Relaxed structures from a DFT study of the reaction O-TaCl4* + H2O → O-TaCl3(OH)* + HCl (co-reactant's ligand exchange; following O-H* + TaCl5 → O-TaCl4* + HCl; the grafted Ta is bonded to one O and one OH of the surface) on amorphous InGaZnO4 with 6.9 OH per nm²

They can include metastable forms and reference structures, such as a clean host or a free molecule. Learned potentials proposed many of the starting structures, and made any amorphous part.

A slab (Cl4Ga12H13In12O55TaZn12), relaxed in r2SCAN+rVV10 with the first 49 atoms held:
109
Lattice="10.829 0 0 0.3179 10.7511 0 0 0 27.5" pbc="T T F"
H 6.159 1.301 6.038
H 9.985 6.903 6
O 6.706 1.677 6.732
H 1.831 8.44 6.737
O 10.09 6.826 6.95
O 8.868 9.608 7.05
H 6.772 5.285 7.134
O 2.513 8.651 7.381
H 3.297 10.146 7.561
Zn 3.717 7.121 7.902
Zn 6.086 3.032 8.03
O 6.423 4.947 7.963
O 2.601 5.678 8.016
In 7.698 0.346 8.124
Zn 0.766 6.134 8.088
Ga 9.493 8.29 8.071
O 3.888 10.652 8.162
O 5.386 7.717 8.442
O 4.489 2.702 9.114
O 0.259 7.92 9.051
O 1.716 3.176 9.243
Zn 1.709 9.127 9.236
Ga 4.83 9.322 9.173
O 7.258 2.042 9.269
In 2.622 1.39 9.402
H 9.552 5.044 9.396
O 10.501 5.272 9.447
O 6.345 10.305 9.376
O 8.415 7.617 9.45
In 3.377 4.463 9.578
In 6.727 6.307 9.645
O 9.246 10.389 9.787
O 0.994 0.127 9.881
O 3.435 8.629 10.243
In 5.629 1.426 10.6
O 8.09 4.944 10.619
O 4.987 5.459 10.582
Ga 10.218 0.599 10.681
O 9.913 2.411 10.734
Zn 8.079 2.971 10.749
In 10.23 7.105 10.838
In 7.68 9.351 10.783
In 0.573 3.853 10.89
O 3.678 0.929 11.12
O 2.184 5.177 11.183
Zn 4.381 7.154 11.381
O 6.287 7.765 11.385
O 6.467 2.804 11.964
Zn 2.419 8.977 11.968
O 6.64 0.124 11.927
O 0.592 8.464 11.914
O 1.545 2.351 12.089
O 10.384 5.529 12.217
Zn 5.68 4.588 12.288
Ga 8.654 4.986 12.445
O 8.811 8.335 12.393
O 10.037 0.323 12.531
Ga 2.897 1.22 12.848
O 3.333 7.346 12.931
Ga 10.297 9.319 13.101
O 8.865 3.263 13.15
O 7.138 5.735 13.18
Ga 7.188 7.591 13.188
In 2.317 5.443 13.266
O 2.989 10.116 13.331
In 10.736 2.201 13.397
In 6.587 1.274 13.566
O 4.22 4.51 13.616
O 4.451 1.533 13.975
Zn 4.249 8.713 13.989
O 6.115 8.877 14.034
O 1.655 1.42 14.443
O 0.957 4.107 14.458
Ga 4.71 3.197 14.774
O 1.324 6.662 14.825
O 7.682 0.152 14.938
O 10.876 9.585 14.861
O 6.577 2.938 15.011
Ga 8.375 3.345 14.967
O 8.158 7.749 15.059
Zn 1.843 10.36 15.062
O 9.101 4.965 15.338
O 9.781 2.193 15.426
H 2.016 6.964 15.436
H 3.905 0.095 15.457
Ga 7.295 9.322 15.453
Ga 10.969 5.378 15.642
Zn 9.446 0.381 15.879
O 3.745 10.086 15.855
In 1.398 2.637 16.067
Cl 4.274 7.102 16.059
O 3.558 3.151 16.263
Ga 8.41 6.406 16.292
Zn 10.658 8.419 16.405
O 10.183 6.673 16.824
O 0.789 0.78 16.884
H 3.696 3.87 16.891
O 6.147 9.355 16.954
O 9.206 9.654 17.046
O 0.917 4.376 17.123
O 7.177 5.81 17.43
Ta 4.451 9.118 17.486
H 1.139 0.427 17.71
H 6.536 6.456 17.738
Cl 1.875 8.62 17.722
H 0.427 4.456 17.947
H 9.054 9.786 17.986
Cl 3.825 0.278 18.762
Cl 4.803 7.712 19.302

A slab (Cl4Ga12H13In12O55TaZn12), relaxed in r2SCAN+rVV10 with the first 49 atoms held:
109
Lattice="10.829 0 0 0.3179 10.7511 0 0 0 27.5" pbc="T T F"
H 6.159 1.301 6.038
H 9.985 6.903 6
O 6.706 1.677 6.732
H 1.831 8.44 6.737
O 10.09 6.826 6.95
O 8.868 9.608 7.05
H 6.772 5.285 7.134
O 2.513 8.651 7.381
H 3.297 10.146 7.561
Zn 3.717 7.121 7.902
Zn 6.086 3.032 8.03
O 6.423 4.947 7.963
O 2.601 5.678 8.016
In 7.698 0.346 8.124
Zn 0.766 6.134 8.088
Ga 9.493 8.29 8.071
O 3.888 10.652 8.162
O 5.386 7.717 8.442
O 4.489 2.702 9.114
O 0.259 7.92 9.051
O 1.716 3.176 9.243
Zn 1.709 9.127 9.236
Ga 4.83 9.322 9.173
O 7.258 2.042 9.269
In 2.622 1.39 9.402
H 9.552 5.044 9.396
O 10.501 5.272 9.447
O 6.345 10.305 9.376
O 8.415 7.617 9.45
In 3.377 4.463 9.578
In 6.727 6.307 9.645
O 9.246 10.389 9.787
O 0.994 0.127 9.881
O 3.435 8.629 10.243
In 5.629 1.426 10.6
O 8.09 4.944 10.619
O 4.987 5.459 10.582
Ga 10.218 0.599 10.681
O 9.913 2.411 10.734
Zn 8.079 2.971 10.749
In 10.23 7.105 10.838
In 7.68 9.351 10.783
In 0.573 3.853 10.89
O 3.678 0.929 11.12
O 2.184 5.177 11.183
Zn 4.381 7.154 11.381
O 6.287 7.765 11.385
O 6.467 2.804 11.964
Zn 2.419 8.977 11.968
O 6.642 0.125 11.928
O 0.591 8.465 11.914
O 1.544 2.35 12.088
O 10.385 5.53 12.217
Zn 5.679 4.588 12.287
Ga 8.655 4.986 12.445
O 8.81 8.336 12.395
O 10.035 0.323 12.531
Ga 2.897 1.219 12.849
O 3.33 7.344 12.929
Ga 10.299 9.319 13.103
O 8.868 3.264 13.152
O 7.139 5.733 13.18
Ga 7.187 7.588 13.184
In 2.314 5.442 13.266
O 2.984 10.116 13.334
In 10.737 2.197 13.398
In 6.586 1.276 13.567
O 4.22 4.512 13.615
O 4.452 1.535 13.975
Zn 4.235 8.708 13.996
O 6.103 8.869 14.024
O 1.658 1.425 14.442
O 0.957 4.109 14.459
Ga 4.713 3.2 14.771
O 1.322 6.665 14.822
O 7.666 0.148 14.949
O 10.875 9.589 14.864
O 6.579 2.94 15.009
Ga 8.378 3.347 14.969
O 8.153 7.755 15.064
Zn 1.84 10.369 15.072
O 9.1 4.967 15.343
O 9.78 2.188 15.427
H 2.015 6.967 15.432
Ga 7.269 9.318 15.442
H 3.906 0.089 15.467
Ga 10.969 5.383 15.643
Zn 9.432 0.381 15.879
O 3.744 10.078 15.861
In 1.409 2.645 16.067
Cl 4.271 7.094 16.054
O 3.567 3.157 16.264
Ga 8.412 6.411 16.296
Zn 10.661 8.428 16.416
O 10.185 6.679 16.823
O 0.824 0.787 16.888
H 3.709 3.875 16.892
O 6.143 9.343 16.955
O 0.918 4.381 17.123
O 9.244 9.675 17.077
O 7.18 5.814 17.435
Ta 4.448 9.106 17.491
H 1.177 0.446 17.718
Cl 1.881 8.613 17.731
H 6.55 6.464 17.759
H 0.43 4.459 17.948
H 9.122 9.82 18.019
Cl 3.831 0.259 18.778
Cl 4.809 7.692 19.3

A slab (Cl4Ga12H13In12O55TaZn12), relaxed in r2SCAN+rVV10 with the first 49 atoms held:
109
Lattice="10.829 0 0 0.3179 10.7511 0 0 0 27.5" pbc="T T F"
H 6.159 1.301 6.038
H 9.985 6.903 6
O 6.706 1.677 6.732
H 1.831 8.44 6.737
O 10.09 6.826 6.95
O 8.868 9.608 7.05
H 6.772 5.285 7.134
O 2.513 8.651 7.381
H 3.297 10.146 7.561
Zn 3.717 7.121 7.902
Zn 6.086 3.032 8.03
O 6.423 4.947 7.963
O 2.601 5.678 8.016
In 7.698 0.346 8.124
Zn 0.766 6.134 8.088
Ga 9.493 8.29 8.071
O 3.888 10.652 8.162
O 5.386 7.717 8.442
O 4.489 2.702 9.114
O 0.259 7.92 9.051
O 1.716 3.176 9.243
Zn 1.709 9.127 9.236
Ga 4.83 9.322 9.173
O 7.258 2.042 9.269
In 2.622 1.39 9.402
H 9.552 5.044 9.396
O 10.501 5.272 9.447
O 6.345 10.305 9.376
O 8.415 7.617 9.45
In 3.377 4.463 9.578
In 6.727 6.307 9.645
O 9.246 10.389 9.787
O 0.994 0.127 9.881
O 3.435 8.629 10.243
In 5.629 1.426 10.6
O 8.09 4.944 10.619
O 4.987 5.459 10.582
Ga 10.218 0.599 10.681
O 9.913 2.411 10.734
Zn 8.079 2.971 10.749
In 10.23 7.105 10.838
In 7.68 9.351 10.783
In 0.573 3.853 10.89
O 3.678 0.929 11.12
O 2.184 5.177 11.183
Zn 4.381 7.154 11.381
O 6.287 7.765 11.385
O 6.467 2.804 11.964
Zn 2.419 8.977 11.968
O 0.559 8.511 11.881
O 6.596 0.08 11.981
O 1.531 2.353 12.121
O 10.399 5.542 12.21
Zn 5.671 4.567 12.278
Ga 8.676 4.987 12.43
O 8.754 8.326 12.447
O 9.958 0.348 12.52
Ga 2.894 1.187 12.868
O 3.298 7.311 12.9
Ga 7.103 7.541 13.081
Ga 10.27 9.342 13.078
O 8.922 3.323 13.202
O 7.18 5.717 13.221
In 2.301 5.424 13.269
O 3.051 10.103 13.327
In 10.754 2.173 13.462
In 6.506 1.247 13.614
O 4.231 4.559 13.596
O 4.437 1.649 13.901
O 5.982 8.516 14.176
Zn 4.053 8.566 14.196
O 1.641 1.349 14.462
O 0.976 4.044 14.545
O 1.255 6.6 14.748
Ga 4.728 3.261 14.765
O 10.759 9.653 14.826
O 6.594 2.943 15.001
Ga 8.39 3.347 14.995
O 7.344 0.043 15.159
H 1.802 7.301 15.179
Zn 1.853 10.323 15.181
O 9.695 2.083 15.421
O 8.385 7.878 15.41
Ga 7.061 9.128 15.526
O 9.122 4.894 15.624
Ga 0.249 5.339 15.75
O 2.746 8.666 15.671
Zn 9.181 0.309 15.787
In 1.577 2.573 16.111
Zn 10.381 8.433 16.248
O 3.661 3.186 16.297
Cl 4.695 6.247 16.33
Ga 8.582 6.407 16.486
H 3.049 8.566 16.589
H 3.732 4.006 16.809
O 10.369 6.692 16.937
O 1.421 0.69 16.998
O 1.009 4.294 17.179
O 6.196 8.879 17.189
O 9.916 9.996 17.362
H 5.603 9.595 17.453
H 0.736 0.463 17.637
O 7.298 6.42 17.762
H 0.668 4.416 18.069
H 9.299 9.892 18.091
Ta 5.727 7.121 18.372
Cl 3.695 8.434 18.669
Cl 4.939 5.325 19.57
Cl 6.676 8.207 20.189

A slab (Cl4Ga12H15In12O56TaZn12), relaxed in r2SCAN+rVV10 with the first 49 atoms held:
112
Lattice="10.829 0 0 0.3179 10.7511 0 0 0 27.5" pbc="T T F"
H 6.159 1.301 6.038
H 9.985 6.903 6
O 6.706 1.677 6.732
H 1.831 8.44 6.737
O 10.09 6.826 6.95
O 8.868 9.608 7.05
H 6.772 5.285 7.134
O 2.513 8.651 7.381
H 3.297 10.146 7.561
Zn 3.717 7.121 7.902
Zn 6.086 3.032 8.03
O 6.423 4.947 7.963
O 2.601 5.678 8.016
In 7.698 0.346 8.124
Zn 0.766 6.134 8.088
Ga 9.493 8.29 8.071
O 3.888 10.652 8.162
O 5.386 7.717 8.442
O 4.489 2.702 9.114
O 0.259 7.92 9.051
O 1.716 3.176 9.243
Zn 1.709 9.127 9.236
Ga 4.83 9.322 9.173
O 7.258 2.042 9.269
In 2.622 1.39 9.402
H 9.552 5.044 9.396
O 10.501 5.272 9.447
O 6.345 10.305 9.376
O 8.415 7.617 9.45
In 3.377 4.463 9.578
In 6.727 6.307 9.645
O 9.246 10.389 9.787
O 0.994 0.127 9.881
O 3.435 8.629 10.243
In 5.629 1.426 10.6
O 8.09 4.944 10.619
O 4.987 5.459 10.582
Ga 10.218 0.599 10.681
O 9.913 2.411 10.734
Zn 8.079 2.971 10.749
In 10.23 7.105 10.838
In 7.68 9.351 10.783
In 0.573 3.853 10.89
O 3.678 0.929 11.12
O 2.184 5.177 11.183
Zn 4.381 7.154 11.381
O 6.287 7.765 11.385
O 6.467 2.804 11.964
Zn 2.419 8.977 11.968
O 0.577 8.508 11.886
O 6.64 0.123 11.95
O 1.547 2.347 12.18
Zn 5.708 4.6 12.249
O 10.402 5.521 12.206
O 8.796 8.31 12.345
Ga 8.675 4.976 12.435
O 9.997 0.35 12.518
Ga 2.902 1.204 12.873
O 3.288 7.338 12.905
Ga 7.167 7.57 13.145
Ga 10.245 9.332 13.063
O 8.918 3.294 13.199
O 7.164 5.717 13.187
In 2.301 5.431 13.259
O 3.036 10.089 13.377
In 10.757 2.162 13.511
O 4.229 4.556 13.531
In 6.546 1.297 13.576
O 4.425 1.64 13.975
O 6.004 8.796 13.975
Zn 4.142 8.567 14.141
O 0.987 4.047 14.538
O 1.607 1.325 14.589
Ga 4.771 3.325 14.736
O 1.206 6.604 14.679
O 10.666 9.653 14.808
O 6.6 2.992 14.986
Ga 8.402 3.354 15
O 8.152 7.811 14.972
Zn 1.811 10.23 14.986
O 7.389 0.149 15.097
H 1.682 7.288 15.197
H 4.145 0.547 15.404
Ga 7.085 9.243 15.403
O 9.702 2.11 15.472
O 9.104 4.951 15.516
Ga 0.187 5.375 15.696
Zn 9.216 0.308 15.773
Cl 4.375 6.838 15.958
In 1.662 2.704 16.133
O 4.248 10.628 16.096
Ga 8.545 6.555 16.226
O 1.897 8.739 16.195
O 3.737 3.362 16.273
Zn 10.805 8.543 16.498
H 3.266 0.31 16.704
O 10.261 6.766 16.826
H 3.876 4.127 16.852
H 2.517 8.757 16.942
H 5.384 9.731 16.906
O 6.129 9.07 17.026
O 0.979 4.424 17.155
O 9.466 9.77 17.225
O 1.866 1.064 17.36
O 7.125 6.586 17.377
H 0.617 4.564 18.034
Ta 5.651 7.375 18.091
H 9.408 10.01 18.152
H 1.94 1.196 18.309
Cl 3.728 8.732 18.742
Cl 4.645 5.413 18.882
Cl 6.688 7.98 20.053

A slab (Cl4Ga12H15In12O56TaZn12), relaxed in r2SCAN+rVV10 with the first 49 atoms held:
112
Lattice="10.829 0 0 0.3179 10.7511 0 0 0 27.5" pbc="T T F"
H 6.159 1.301 6.038
H 9.985 6.903 6
O 6.706 1.677 6.732
H 1.831 8.44 6.737
O 10.09 6.826 6.95
O 8.868 9.608 7.05
H 6.772 5.285 7.134
O 2.513 8.651 7.381
H 3.297 10.146 7.561
Zn 3.717 7.121 7.902
Zn 6.086 3.032 8.03
O 6.423 4.947 7.963
O 2.601 5.678 8.016
In 7.698 0.346 8.124
Zn 0.766 6.134 8.088
Ga 9.493 8.29 8.071
O 3.888 10.652 8.162
O 5.386 7.717 8.442
O 4.489 2.702 9.114
O 0.259 7.92 9.051
O 1.716 3.176 9.243
Zn 1.709 9.127 9.236
Ga 4.83 9.322 9.173
O 7.258 2.042 9.269
In 2.622 1.39 9.402
H 9.552 5.044 9.396
O 10.501 5.272 9.447
O 6.345 10.305 9.376
O 8.415 7.617 9.45
In 3.377 4.463 9.578
In 6.727 6.307 9.645
O 9.246 10.389 9.787
O 0.994 0.127 9.881
O 3.435 8.629 10.243
In 5.629 1.426 10.6
O 8.09 4.944 10.619
O 4.987 5.459 10.582
Ga 10.218 0.599 10.681
O 9.913 2.411 10.734
Zn 8.079 2.971 10.749
In 10.23 7.105 10.838
In 7.68 9.351 10.783
In 0.573 3.853 10.89
O 3.678 0.929 11.12
O 2.184 5.177 11.183
Zn 4.381 7.154 11.381
O 6.287 7.765 11.385
O 6.467 2.804 11.964
Zn 2.419 8.977 11.968
O 0.559 8.513 11.879
O 6.599 0.082 11.981
O 1.527 2.351 12.128
O 10.4 5.538 12.207
Zn 5.675 4.568 12.268
Ga 8.675 4.99 12.431
O 8.754 8.322 12.446
O 9.953 0.346 12.518
Ga 2.893 1.193 12.862
O 3.295 7.318 12.897
Ga 7.099 7.547 13.085
Ga 10.263 9.339 13.076
O 8.92 3.328 13.208
O 7.179 5.721 13.22
In 2.289 5.436 13.263
O 3.052 10.108 13.328
In 10.742 2.17 13.462
In 6.489 1.227 13.628
O 4.221 4.568 13.575
O 4.428 1.676 13.886
Zn 4.056 8.549 14.217
O 5.983 8.535 14.167
O 1.617 1.341 14.474
O 0.979 4.041 14.549
Ga 4.738 3.289 14.745
O 1.21 6.605 14.712
O 10.758 9.658 14.82
O 6.591 2.934 15.007
Ga 8.388 3.349 15
H 1.762 7.306 15.144
Zn 1.87 10.297 15.119
O 7.325 0.035 15.183
O 9.692 2.08 15.426
O 8.383 7.901 15.432
O 9.114 4.901 15.627
O 2.695 8.624 15.647
Ga 7.026 9.118 15.562
Ga 0.237 5.343 15.745
Zn 9.166 0.3 15.78
In 1.585 2.584 16.099
Cl 4.73 6.208 16.229
O 3.704 3.134 16.31
Zn 10.384 8.439 16.251
Ga 8.576 6.417 16.496
H 2.993 8.504 16.566
H 3.794 3.937 16.849
O 4.224 0.155 16.926
H 4.547 1.063 16.876
O 10.369 6.695 16.937
O 1.564 0.706 17.061
H 3.289 0.233 17.219
O 1.012 4.295 17.168
O 6.101 8.86 17.181
H 5.459 9.627 17.275
O 9.994 10.029 17.36
H 0.852 0.458 17.666
O 7.288 6.453 17.762
H 0.734 4.444 18.075
H 9.406 9.937 18.115
Ta 5.687 7.14 18.32
Cl 3.537 8.251 18.621
Cl 4.929 5.249 19.434
Cl 6.516 8.182 20.21

A slab (Cl4Ga12H15In12O56TaZn12), relaxed in r2SCAN+rVV10 with the first 49 atoms held:
112
Lattice="10.829 0 0 0.3179 10.7511 0 0 0 27.5" pbc="T T F"
H 6.159 1.301 6.038
H 9.985 6.903 6
O 6.706 1.677 6.732
H 1.831 8.44 6.737
O 10.09 6.826 6.95
O 8.868 9.608 7.05
H 6.772 5.285 7.134
O 2.513 8.651 7.381
H 3.297 10.146 7.561
Zn 3.717 7.121 7.902
Zn 6.086 3.032 8.03
O 6.423 4.947 7.963
O 2.601 5.678 8.016
In 7.698 0.346 8.124
Zn 0.766 6.134 8.088
Ga 9.493 8.29 8.071
O 3.888 10.652 8.162
O 5.386 7.717 8.442
O 4.489 2.702 9.114
O 0.259 7.92 9.051
O 1.716 3.176 9.243
Zn 1.709 9.127 9.236
Ga 4.83 9.322 9.173
O 7.258 2.042 9.269
In 2.622 1.39 9.402
H 9.552 5.044 9.396
O 10.501 5.272 9.447
O 6.345 10.305 9.376
O 8.415 7.617 9.45
In 3.377 4.463 9.578
In 6.727 6.307 9.645
O 9.246 10.389 9.787
O 0.994 0.127 9.881
O 3.435 8.629 10.243
In 5.629 1.426 10.6
O 8.09 4.944 10.619
O 4.987 5.459 10.582
Ga 10.218 0.599 10.681
O 9.913 2.411 10.734
Zn 8.079 2.971 10.749
In 10.23 7.105 10.838
In 7.68 9.351 10.783
In 0.573 3.853 10.89
O 3.678 0.929 11.12
O 2.184 5.177 11.183
Zn 4.381 7.154 11.381
O 6.287 7.765 11.385
O 6.467 2.804 11.964
Zn 2.419 8.977 11.968
O 0.559 8.513 11.879
O 6.595 0.08 11.983
O 1.526 2.352 12.128
O 10.4 5.54 12.208
Zn 5.676 4.567 12.267
Ga 8.675 4.991 12.431
O 8.754 8.322 12.446
O 9.952 0.346 12.518
Ga 2.892 1.193 12.861
O 3.295 7.318 12.897
Ga 7.099 7.547 13.083
Ga 10.264 9.34 13.076
O 8.921 3.329 13.208
O 7.18 5.722 13.22
In 2.293 5.435 13.264
O 3.053 10.107 13.328
In 10.741 2.172 13.463
In 6.488 1.223 13.631
O 4.223 4.567 13.574
O 4.426 1.674 13.888
Zn 4.062 8.548 14.215
O 5.987 8.533 14.169
O 1.614 1.339 14.473
O 0.98 4.04 14.548
Ga 4.74 3.286 14.744
O 1.231 6.597 14.731
O 10.764 9.652 14.82
O 6.592 2.93 15.006
Ga 8.389 3.347 15
Zn 1.872 10.294 15.114
O 7.327 0.031 15.186
H 1.78 7.302 15.161
O 9.689 2.075 15.424
O 8.388 7.901 15.445
O 9.115 4.899 15.628
Ga 7.026 9.115 15.568
Ga 0.24 5.338 15.749
O 2.713 8.633 15.652
Zn 9.169 0.295 15.78
In 1.607 2.586 16.095
Cl 4.737 6.215 16.222
O 3.711 3.164 16.311
Zn 10.386 8.435 16.253
Ga 8.579 6.413 16.502
H 3.009 8.516 16.573
H 3.789 3.987 16.821
O 10.372 6.69 16.94
O 4.277 0.183 17.015
H 4.632 1.079 17.043
O 1.609 0.71 17.062
O 1.009 4.284 17.169
O 6.099 8.856 17.185
H 3.325 0.269 17.25
H 5.469 9.635 17.296
O 10.011 10.028 17.359
H 0.905 0.459 17.674
O 7.289 6.449 17.768
H 0.741 4.434 18.079
H 9.437 9.942 18.125
Ta 5.686 7.137 18.32
Cl 3.534 8.242 18.628
Cl 4.929 5.234 19.42
Cl 6.511 8.172 20.216

A slab (Cl4Ga12H15In12O56TaZn12), relaxed in r2SCAN+rVV10 with the first 49 atoms held:
112
Lattice="10.829 0 0 0.3179 10.7511 0 0 0 27.5" pbc="T T F"
H 6.159 1.301 6.038
H 9.985 6.903 6
O 6.706 1.677 6.732
H 1.832 8.44 6.737
O 10.09 6.826 6.95
O 8.868 9.608 7.05
H 6.772 5.285 7.134
O 2.513 8.651 7.381
H 3.297 10.146 7.561
Zn 3.717 7.121 7.902
Zn 6.086 3.032 8.03
O 6.423 4.947 7.963
O 2.601 5.678 8.016
In 7.698 0.346 8.124
Zn 0.766 6.134 8.088
Ga 9.493 8.29 8.071
O 3.888 10.652 8.162
O 5.386 7.717 8.442
O 4.489 2.702 9.114
O 0.259 7.92 9.051
O 1.716 3.176 9.243
Zn 1.709 9.127 9.236
Ga 4.83 9.322 9.173
O 7.258 2.042 9.269
In 2.622 1.39 9.402
H 9.552 5.044 9.396
O 10.501 5.272 9.447
O 8.415 7.617 9.45
O 6.345 10.305 9.376
In 3.377 4.463 9.578
In 6.727 6.307 9.645
O 9.246 10.39 9.787
O 0.994 0.127 9.881
O 3.435 8.628 10.243
In 5.629 1.426 10.6
O 8.09 4.944 10.619
O 4.987 5.459 10.582
Ga 10.218 0.599 10.681
O 9.913 2.411 10.734
Zn 8.079 2.971 10.749
In 10.23 7.105 10.838
In 7.68 9.351 10.783
In 0.573 3.853 10.89
O 3.678 0.929 11.12
O 2.184 5.177 11.183
Zn 4.381 7.154 11.381
O 6.286 7.765 11.385
O 6.467 2.804 11.964
Zn 2.419 8.978 11.968
O 0.559 8.513 11.879
O 6.598 0.081 11.981
O 1.527 2.351 12.129
O 10.4 5.539 12.208
Zn 5.676 4.567 12.267
Ga 8.675 4.99 12.431
O 8.754 8.323 12.446
O 9.953 0.346 12.518
Ga 2.893 1.193 12.863
O 3.295 7.318 12.897
Ga 7.099 7.547 13.084
Ga 10.264 9.339 13.076
O 8.921 3.328 13.207
O 7.18 5.721 13.22
In 2.292 5.436 13.265
O 3.054 10.107 13.328
In 10.743 2.17 13.463
In 6.491 1.226 13.629
O 4.221 4.565 13.573
O 4.429 1.674 13.886
O 5.985 8.534 14.168
Zn 4.059 8.551 14.215
O 1.619 1.34 14.474
O 0.98 4.039 14.55
Ga 4.739 3.286 14.743
O 1.232 6.596 14.733
O 10.76 9.654 14.821
O 6.592 2.933 15.006
Ga 8.389 3.347 15
Zn 1.87 10.296 15.121
O 7.326 0.032 15.184
H 1.779 7.305 15.159
O 9.691 2.077 15.424
O 8.385 7.9 15.44
O 9.117 4.898 15.628
O 2.704 8.629 15.649
Ga 7.025 9.116 15.567
Zn 9.167 0.297 15.78
Ga 0.242 5.34 15.751
In 1.595 2.584 16.098
Cl 4.738 6.217 16.209
O 3.711 3.139 16.312
Zn 10.382 8.436 16.252
Ga 8.578 6.413 16.499
H 3.001 8.509 16.569
H 4.565 1.082 16.931
H 3.804 3.939 16.854
O 10.37 6.692 16.94
O 4.246 0.173 16.966
O 1.57 0.705 17.061
H 3.305 0.243 17.238
O 1.012 4.287 17.172
O 6.103 8.855 17.187
H 5.471 9.627 17.293
O 9.998 10.028 17.361
H 0.855 0.459 17.661
O 7.286 6.443 17.762
H 0.739 4.437 18.081
H 9.411 9.938 18.117
Ta 5.681 7.126 18.312
Cl 3.533 8.239 18.618
Cl 4.913 5.218 19.397
Cl 6.499 8.147 20.219

A slab (Cl3Ga12H14In12O56TaZn12), relaxed in r2SCAN+rVV10 with the first 49 atoms held:
110
Lattice="10.829 0 0 0.3179 10.7511 0 0 0 27.5" pbc="T T F"
H 6.159 1.301 6.038
H 9.985 6.903 6
O 6.706 1.677 6.732
H 1.831 8.44 6.737
O 10.09 6.826 6.95
O 8.868 9.608 7.05
H 6.772 5.285 7.134
O 2.513 8.651 7.381
H 3.297 10.146 7.561
Zn 3.717 7.121 7.902
Zn 6.086 3.032 8.03
O 6.423 4.947 7.963
O 2.601 5.678 8.016
In 7.698 0.346 8.124
Zn 0.766 6.134 8.088
Ga 9.493 8.29 8.071
O 3.888 10.652 8.162
O 5.386 7.717 8.442
O 4.489 2.702 9.114
O 0.259 7.92 9.051
O 1.716 3.176 9.243
Zn 1.709 9.127 9.236
Ga 4.83 9.322 9.173
O 7.258 2.042 9.269
In 2.622 1.39 9.402
H 9.552 5.044 9.396
O 10.501 5.272 9.447
O 6.345 10.305 9.376
O 8.415 7.617 9.45
In 3.377 4.463 9.578
In 6.727 6.307 9.645
O 9.246 10.389 9.787
O 0.994 0.127 9.881
O 3.435 8.629 10.243
In 5.629 1.426 10.6
O 8.09 4.944 10.619
O 4.987 5.459 10.582
Ga 10.218 0.599 10.681
O 9.913 2.411 10.734
Zn 8.079 2.971 10.749
In 10.23 7.105 10.838
In 7.68 9.351 10.783
In 0.573 3.853 10.89
O 3.678 0.929 11.12
O 2.184 5.177 11.183
Zn 4.381 7.154 11.381
O 6.287 7.765 11.385
O 6.467 2.804 11.964
Zn 2.419 8.977 11.968
O 0.559 8.51 11.882
O 6.597 0.081 11.978
O 1.531 2.353 12.122
O 10.398 5.541 12.21
Zn 5.67 4.568 12.279
Ga 8.676 4.985 12.43
O 9.957 0.347 12.52
O 8.755 8.325 12.45
Ga 2.893 1.185 12.869
O 3.299 7.311 12.9
Ga 7.102 7.537 13.077
Ga 10.27 9.342 13.081
O 8.919 3.322 13.206
O 7.18 5.714 13.22
In 2.302 5.426 13.27
O 3.051 10.101 13.33
In 10.751 2.173 13.46
In 6.51 1.254 13.609
O 4.234 4.565 13.601
O 4.438 1.649 13.901
O 5.984 8.514 14.167
Zn 4.056 8.562 14.202
O 1.636 1.345 14.461
O 0.969 4.048 14.542
Ga 4.726 3.26 14.765
O 1.267 6.597 14.76
O 10.76 9.65 14.83
O 6.592 2.944 15.003
Ga 8.389 3.35 15
O 7.361 0.047 15.139
H 1.81 7.301 15.193
Zn 1.856 10.317 15.184
O 9.7 2.089 15.427
O 8.377 7.878 15.439
Ga 7.061 9.139 15.512
O 9.116 4.898 15.633
Ga 0.244 5.343 15.75
O 2.759 8.668 15.683
Zn 9.19 0.312 15.79
In 1.562 2.574 16.105
O 3.644 3.204 16.289
Zn 10.361 8.433 16.252
Cl 4.706 6.239 16.42
Ga 8.575 6.403 16.514
H 3.066 8.572 16.6
H 3.708 4.045 16.769
O 10.369 6.69 16.943
O 1.415 0.693 17
O 6.156 8.932 17.147
O 0.994 4.29 17.189
H 5.627 9.685 17.437
O 9.904 9.999 17.369
H 0.735 0.463 17.643
O 7.323 6.406 17.819
H 0.566 4.369 18.045
H 9.27 9.889 18.084
Ta 5.786 7.208 18.412
Cl 3.694 8.465 18.73
O 5.152 5.871 19.56
H 4.37 5.894 20.117
Cl 6.832 8.491 20.074
